Relaxed structures from a DFT study of atomic C adsorbed on Si-terminated Mo3Si(110)

They can include metastable forms and reference structures, such as a clean host or a free molecule. Learned potentials proposed many of the starting structures, and made any amorphous part.

A slab (CMo48Si24), relaxed in rev-vdW-DF2 with the first 32 atoms held:
73
Lattice="11.9807 0 0 -3.9936 11.2955 0 0 0 20" pbc="T T F"
Si 5.99 0 6
Si 9.984 1.412 6
Si 1.997 2.824 6
Si 5.99 4.236 6
Si -1.997 5.648 6
Si 1.997 7.06 6
Si 5.99 8.472 6
Si -1.997 9.884 6
Mo 0.499 0.706 6.865
Mo 3.494 0.706 6.865
Mo -0.499 3.53 6.865
Mo 8.486 3.53 6.865
Mo 4.493 6.354 6.865
Mo 7.488 6.354 6.865
Mo 0.499 9.178 6.865
Mo 3.494 9.178 6.865
Mo 7.987 0.706 7.729
Mo 5.99 2.118 7.729
Mo 3.994 3.53 7.729
Mo 1.997 4.942 7.729
Mo 0 6.354 7.729
Mo -1.997 7.766 7.729
Mo 7.987 9.178 7.729
Mo 5.99 10.589 7.729
Mo 1.498 2.118 8.594
Mo 10.483 2.118 8.594
Mo 6.489 4.942 8.594
Mo 9.485 4.942 8.594
Mo 2.496 7.766 8.594
Mo 5.491 7.766 8.594
Mo -1.498 10.589 8.594
Mo 1.498 10.589 8.594
Si 0.007 0.009 9.431
Si 3.991 1.398 9.436
Si 7.995 2.834 9.439
Si -0.01 4.22 9.44
Si 4.003 5.664 9.44
Si 7.979 7.05 9.439
Si 0.003 8.485 9.436
Si 3.986 9.875 9.431
Mo 9.436 0.63 10.306
Mo 6.562 0.776 10.321
Mo 5.431 3.444 10.316
Mo 2.558 3.618 10.32
Mo 1.435 6.266 10.32
Mo -1.438 6.44 10.316
Mo -2.569 9.108 10.321
Mo 6.538 9.254 10.306
Mo 2.018 0.724 11.166
Mo -0.005 2.11 11.169
Mo 9.992 3.534 11.157
Mo 7.987 4.942 11.159
Mo 5.983 6.35 11.157
Mo 3.999 7.773 11.169
Mo 1.976 9.159 11.166
Mo 0 10.589 11.158
Mo 4.46 2.048 12.107
Mo 7.55 2.195 12.1
Mo 0.448 4.878 12.11
Mo 3.545 5.006 12.11
Mo 8.425 7.689 12.101
Mo -0.467 7.836 12.107
Mo 4.428 10.465 12.167
Mo 7.553 10.715 12.167
Si 6.033 0.057 12.704
Si 9.893 1.313 12.732
Si 2.046 2.894 12.69
Si 5.949 4.166 12.688
Si -1.956 5.718 12.688
Si 1.948 6.99 12.69
Si 6.081 8.571 12.732
Si -2.04 9.827 12.704
C 5.99 10.591 13.432

A slab (CMo48Si24), relaxed in rev-vdW-DF2 with the first 32 atoms held:
73
Lattice="11.9807 0 0 -3.9936 11.2955 0 0 0 20" pbc="T T F"
Si 5.99 0 6
Si 9.984 1.412 6
Si 1.997 2.824 6
Si 5.99 4.236 6
Si -1.997 5.648 6
Si 1.997 7.06 6
Si 5.99 8.472 6
Si -1.997 9.884 6
Mo 0.499 0.706 6.865
Mo 3.494 0.706 6.865
Mo -0.499 3.53 6.865
Mo 8.486 3.53 6.865
Mo 4.493 6.354 6.865
Mo 7.488 6.354 6.865
Mo 0.499 9.178 6.865
Mo 3.494 9.178 6.865
Mo 7.987 0.706 7.729
Mo 5.99 2.118 7.729
Mo 3.994 3.53 7.729
Mo 1.997 4.942 7.729
Mo 0 6.354 7.729
Mo -1.997 7.766 7.729
Mo 7.987 9.178 7.729
Mo 5.99 10.589 7.729
Mo 1.498 2.118 8.594
Mo 10.483 2.118 8.594
Mo 6.489 4.942 8.594
Mo 9.485 4.942 8.594
Mo 2.496 7.766 8.594
Mo 5.491 7.766 8.594
Mo -1.498 10.589 8.594
Mo 1.498 10.589 8.594
Si 0.006 0.017 9.445
Si 3.987 1.396 9.438
Si 8.001 2.835 9.445
Si 0.002 4.239 9.442
Si 4.006 5.647 9.415
Si 7.975 7.048 9.438
Si -0.004 8.483 9.415
Si 3.991 9.88 9.45
Mo 9.431 0.63 10.305
Mo 6.581 0.767 10.328
Mo 5.432 3.441 10.316
Mo 2.558 3.614 10.319
Mo -1.439 6.44 10.319
Mo -2.559 9.092 10.316
Mo 6.517 9.284 10.328
Mo 1.457 6.295 10.394
Mo 4.018 7.728 11.074
Mo 1.953 9.188 11.074
Mo 1.981 0.713 11.17
Mo 0.007 2.139 11.171
Mo 10.002 3.543 11.171
Mo 8 4.929 11.17
Mo 6.004 6.331 11.161
Mo -0.025 10.595 11.161
Mo 4.43 2.07 12.107
Mo 7.549 2.171 12.112
Mo 0.461 4.888 12.123
Mo 3.54 5.013 12.091
Mo 8.462 7.691 12.107
Mo -0.447 7.832 12.091
Mo 7.518 10.665 12.112
Mo 4.3 10.316 12.236
Si 5.974 0.113 12.691
Si 9.913 1.312 12.684
Si 2.045 2.902 12.703
Si 5.941 4.164 12.691
Si -1.939 5.719 12.703
Si 6.103 8.494 12.692
Si -2.047 9.813 12.691
Si 2.082 7.181 12.822
C 3.179 8.732 12.847
